Relaxed structures: MgS/InP on In0.75Ga0.25P(110)

Each layer is strained to the substrate's lattice, and an alloy is one quasirandom cell.

A superlattice of the two layers (In8Mg8P8S8), relaxed in r2SCAN:
32
Lattice="4.0821 0 0 0 5.773 0 0 0 32.5635" pbc="T T T"
S 2.041 4.304 1.019
Mg 0 5.704 1.011
S 0 1.395 2.978
Mg 2.041 2.78 2.954
S 2.041 4.279 4.902
Mg 0 5.678 4.921
S 0 1.395 6.871
Mg 2.041 2.796 6.859
S 2.041 4.282 8.812
Mg 0 5.682 8.824
S 0 1.392 10.781
Mg 2.041 2.791 10.761
S 2.041 4.282 12.705
Mg 0 5.667 12.729
S 0 1.417 14.663
Mg 2.041 2.818 14.672
P 2.041 4.324 16.672
In 0 5.772 16.825
P 0 1.52 18.845
In 2.041 3.009 18.832
In 0 0.105 20.954
P 2.041 4.396 20.957
P 0 1.511 23.066
In 2.041 2.989 23.069
In 0 0.103 25.177
P 2.041 4.397 25.18
P 0 1.51 27.289
In 2.041 2.991 27.292
In 0 0.122 29.414
P 2.041 4.406 29.402
In 2.041 2.886 31.421
P 0 1.438 31.574
